Relaxed structures: P63/mmc Ru(0001) on R-3c Al2O3(0001)

13 cells of Ru(0001) on 4 of Al2O3(0001), with [2-750] along [1-210]; the film is strained by −2.4% and −2.4% in the plane and +1.2% along its normal. The learned potential PET-MAD placed the film on the substrate, for up to three pairs of terminations. DFT then relaxed up to 6 Å on each side of the interface, with the rest of the substrate held and the rest of the film rigid, and the same atoms of each slab alone.

The interface (Al64O96Ru78), relaxed in r2SCAN+rVV10:
238
Lattice="9.4981 0 0 -4.7491 8.2256 0 0 0 43.2" pbc="T T F"
Al 0.001 2.742 7.247
Al 4.75 2.742 7.247
Al -2.374 6.855 7.247
Al 2.375 6.855 7.247
O 3.249 0.062 7.44
O 7.998 0.062 7.44
O 0.804 1.268 7.44
O 5.553 1.268 7.44
O 3.071 2.781 7.439
O 7.82 2.781 7.439
O 0.875 4.175 7.44
O 5.624 4.175 7.44
O -1.571 5.381 7.44
O 3.178 5.381 7.44
O 0.697 6.894 7.439
O 5.446 6.894 7.439
Al 2.375 1.37 8.322
Al 7.124 1.37 8.322
Al 0 5.483 8.322
Al 4.749 5.483 8.322
Al 0 0 8.586
Al 4.749 0 8.586
Al -2.374 4.112 8.586
Al 2.375 4.112 8.586
O 1.637 0.089 9.586
O 6.386 0.089 9.586
O 3.853 1.371 9.587
O 8.602 1.371 9.587
O 1.634 2.649 9.586
O 6.383 2.649 9.586
O -0.737 4.202 9.586
O 4.012 4.202 9.586
O 1.478 5.484 9.587
O 6.227 5.484 9.587
O -0.74 6.762 9.586
O 4.009 6.762 9.586
Al 0 2.741 10.461
Al 4.749 2.741 10.461
Al -2.375 6.854 10.461
Al 2.375 6.854 10.461
Al 2.374 1.371 10.918
Al 7.123 1.371 10.918
Al 0 5.484 10.918
Al 4.749 5.484 10.918
O 0.727 1.482 11.764
O 5.476 1.482 11.764
O -1.454 2.742 11.764
O 3.295 2.742 11.764
O 0.727 4.001 11.764
O 5.476 4.001 11.764
O -1.647 5.595 11.764
O 3.102 5.595 11.764
O -3.829 6.855 11.764
O 0.92 6.855 11.764
O -1.647 8.114 11.764
O 3.102 8.114 11.764
Al 0 0 12.602
Al 4.749 0 12.602
Al -2.375 4.113 12.602
Al 2.375 4.113 12.602
Al 0 2.742 13.084
Al 4.749 2.742 13.084
Al -2.375 6.855 13.084
Al 2.374 6.855 13.084
O 1.454 0 13.922
O 6.203 0 13.922
O -0.727 1.26 13.922
O 4.022 1.26 13.922
O 1.647 2.853 13.922
O 6.396 2.853 13.922
O -0.92 4.113 13.922
O 3.829 4.113 13.922
O -3.102 5.372 13.922
O 1.647 5.372 13.922
O -0.727 6.966 13.922
O 4.022 6.966 13.922
Al 2.374 1.371 14.76
Al 7.124 1.371 14.76
Al 0 5.484 14.76
Al 4.749 5.484 14.76
Al 0 0 15.243
Al 4.749 0 15.243
Al -2.375 4.113 15.243
Al 2.375 4.113 15.243
O 3.102 0.111 16.081
O 7.851 0.111 16.081
O 0.92 1.371 16.081
O 5.669 1.371 16.081
O 3.102 2.631 16.081
O 7.851 2.631 16.081
O 0.727 4.224 16.081
O 5.476 4.224 16.081
O -1.454 5.484 16.081
O 3.295 5.484 16.081
O 0.727 6.743 16.081
O 5.476 6.743 16.081
Al 0 2.742 16.919
Al 4.749 2.742 16.919
Al -2.375 6.855 16.919
Al 2.374 6.855 16.919
Al 2.374 1.371 17.402
Al 7.124 1.371 17.402
Al 0 5.484 17.402
Al 4.749 5.484 17.402
O -0.727 1.482 18.24
O 4.022 1.482 18.24
O 1.454 2.742 18.24
O 6.203 2.742 18.24
O -0.727 4.001 18.24
O 4.022 4.001 18.24
O -3.102 5.595 18.24
O 1.647 5.595 18.24
O -0.92 6.855 18.24
O 3.829 6.855 18.24
O -3.102 8.114 18.24
O 1.647 8.114 18.24
Al 0 0 19.061
Al 4.747 0.002 19.079
Al 2.378 4.113 19.081
Al 7.123 4.111 19.079
Al 0.002 2.748 19.559
Al 4.75 2.742 19.561
Al -2.372 6.85 19.56
Al 2.37 6.854 19.56
O 8.015 0.011 20.396
O 0.749 1.28 20.394
O 5.488 1.265 20.408
O -1.64 2.843 20.404
O 3.103 2.841 20.41
O 0.902 4.124 20.438
O 5.657 4.121 20.407
O -1.626 5.384 20.433
O 3.107 5.386 20.411
O 0.731 6.941 20.438
O 5.479 6.939 20.393
O -1.466 8.224 20.404
Al 2.379 1.376 21.385
Al 7.115 1.373 21.386
Al 0 5.482 21.428
Al 4.755 5.479 21.388
Al 0 0.001 21.624
Al -2.36 4.1 21.67
Al 2.383 4.132 21.675
Al -0.02 8.219 21.671
O 1.568 0.098 22.497
O 3.86 1.31 22.544
O 8.629 1.307 22.505
O 6.428 2.69 22.536
O 3.958 4.228 22.549
O 4.05 6.826 22.511
O 6.28 0.108 22.598
O 1.703 2.729 22.595
O -0.778 4.188 22.598
O 6.265 5.395 22.585
O 1.51 5.452 22.612
O -0.727 6.801 22.599
Al 0.017 2.697 22.993
Al 4.749 2.74 22.998
Al -2.414 6.866 22.997
Al 2.401 6.891 22.995
Ru 5.541 0.194 25.216
Ru 2.967 0.821 25.228
Ru 7.327 2.071 25.244
Ru 2.207 3.304 25.218
Ru -0.374 3.998 25.224
Ru 6.58 4.626 25.225
Ru 4.057 5.214 25.238
Ru 1.49 5.818 25.203
Ru -1.039 6.527 25.23
Ru 0.372 1.418 25.316
Ru -3.628 7.165 25.327
Ru 3.356 7.762 25.312
Ru 4.777 2.706 25.433
Ru 0.751 2.928 27.318
Ru -1.799 3.555 27.302
Ru 2.588 4.805 27.297
Ru -2.509 6.081 27.322
Ru 1.858 7.329 27.311
Ru -0.685 7.984 27.299
Ru 1.512 0.381 27.362
Ru 8.434 1.03 27.363
Ru 5.891 1.635 27.39
Ru 3.302 2.283 27.388
Ru 5.161 4.201 27.385
Ru 0.039 5.45 27.387
Ru 4.404 6.701 27.373
Ru 5.504 0.178 29.508
Ru 2.958 0.813 29.504
Ru 0.39 1.449 29.506
Ru 7.334 2.09 29.507
Ru 4.775 2.716 29.512
Ru 2.214 3.35 29.511
Ru -0.345 3.979 29.494
Ru 6.604 4.616 29.513
Ru 4.035 5.239 29.506
Ru 1.491 5.876 29.494
Ru -1.068 6.515 29.491
Ru -3.627 7.145 29.509
Ru 3.312 7.776 29.508
Ru 1.494 0.384 31.686
Ru 8.436 1.017 31.686
Ru 5.878 1.649 31.686
Ru 3.321 2.282 31.686
Ru 0.764 2.915 31.686
Ru -1.793 3.547 31.686
Ru 5.148 4.18 31.686
Ru 2.59 4.813 31.686
Ru 0.033 5.446 31.686
Ru -2.524 6.079 31.686
Ru 4.417 6.711 31.686
Ru 1.86 7.344 31.686
Ru -0.697 7.977 31.686
Ru 5.514 0.171 33.854
Ru 2.956 0.804 33.854
Ru 0.399 1.437 33.854
Ru 7.34 2.07 33.854
Ru 4.783 2.702 33.854
Ru 2.226 3.335 33.854
Ru -0.332 3.968 33.854
Ru 6.609 4.601 33.854
Ru 4.052 5.233 33.854
Ru 1.495 5.866 33.854
Ru -1.062 6.499 33.854
Ru -3.619 7.132 33.854
Ru 3.322 7.764 33.854
Ru 1.497 0.384 35.937
Ru 8.438 1.016 35.937
Ru 5.88 1.649 35.937
Ru 3.323 2.282 35.937
Ru 0.766 2.914 35.937
Ru -1.791 3.547 35.937
Ru 5.15 4.18 35.937
Ru 2.593 4.813 35.937
Ru 0.035 5.445 35.937
Ru -2.522 6.078 35.937
Ru 4.419 6.711 35.937
Ru 1.862 7.344 35.937
Ru -0.695 7.976 35.937

The strained slab of P63/mmc Ru(0001) alone (Ru78), relaxed in r2SCAN+rVV10:
78
Lattice="9.4981 0 0 -4.7491 8.2256 0 0 0 24" pbc="T T F"
Ru 5.507 0.194 6.655
Ru 2.95 0.826 6.655
Ru 0.393 1.459 6.655
Ru 7.334 2.092 6.655
Ru 4.777 2.725 6.655
Ru 2.22 3.357 6.655
Ru -0.338 3.99 6.655
Ru 6.603 4.623 6.655
Ru 4.046 5.256 6.655
Ru 1.489 5.888 6.655
Ru -1.068 6.521 6.655
Ru -3.625 7.154 6.655
Ru 3.316 7.787 6.655
Ru 1.496 0.398 8.737
Ru 8.437 1.03 8.737
Ru 5.88 1.663 8.737
Ru 3.323 2.296 8.737
Ru 0.766 2.929 8.737
Ru -1.792 3.561 8.736
Ru 5.149 4.194 8.737
Ru 2.592 4.827 8.736
Ru 0.035 5.46 8.737
Ru -2.522 6.092 8.737
Ru 4.419 6.725 8.736
Ru 1.861 7.358 8.737
Ru -0.696 7.991 8.736
Ru 5.506 0.194 10.886
Ru 2.949 0.827 10.886
Ru 0.392 1.46 10.886
Ru 7.333 2.093 10.886
Ru 4.776 2.725 10.886
Ru 2.218 3.358 10.886
Ru -0.339 3.991 10.886
Ru 6.602 4.624 10.886
Ru 4.045 5.256 10.886
Ru 1.488 5.889 10.886
Ru -1.07 6.522 10.886
Ru -3.627 7.154 10.886
Ru 3.314 7.787 10.886
Ru 1.498 0.394 13.072
Ru 8.439 1.026 13.072
Ru 5.882 1.659 13.072
Ru 3.325 2.292 13.072
Ru 0.768 2.924 13.072
Ru -1.79 3.557 13.072
Ru 5.151 4.19 13.072
Ru 2.594 4.823 13.072
Ru 0.037 5.455 13.072
Ru -2.52 6.088 13.072
Ru 4.421 6.721 13.072
Ru 1.864 7.354 13.072
Ru -0.694 7.986 13.072
Ru 5.517 0.181 15.24
Ru 2.96 0.814 15.24
Ru 0.403 1.447 15.24
Ru 7.344 2.079 15.24
Ru 4.787 2.712 15.24
Ru 2.229 3.345 15.24
Ru -0.328 3.978 15.24
Ru 6.613 4.61 15.24
Ru 4.056 5.243 15.24
Ru 1.499 5.876 15.24
Ru -1.058 6.508 15.24
Ru -3.616 7.141 15.24
Ru 3.325 7.774 15.24
Ru 1.5 0.393 17.323
Ru 8.441 1.026 17.323
Ru 5.884 1.659 17.323
Ru 3.327 2.292 17.323
Ru 0.77 2.924 17.323
Ru -1.787 3.557 17.323
Ru 5.153 4.19 17.323
Ru 2.596 4.822 17.323
Ru 0.039 5.455 17.323
Ru -2.518 6.088 17.323
Ru 4.423 6.721 17.323
Ru 1.866 7.353 17.323
Ru -0.692 7.986 17.323
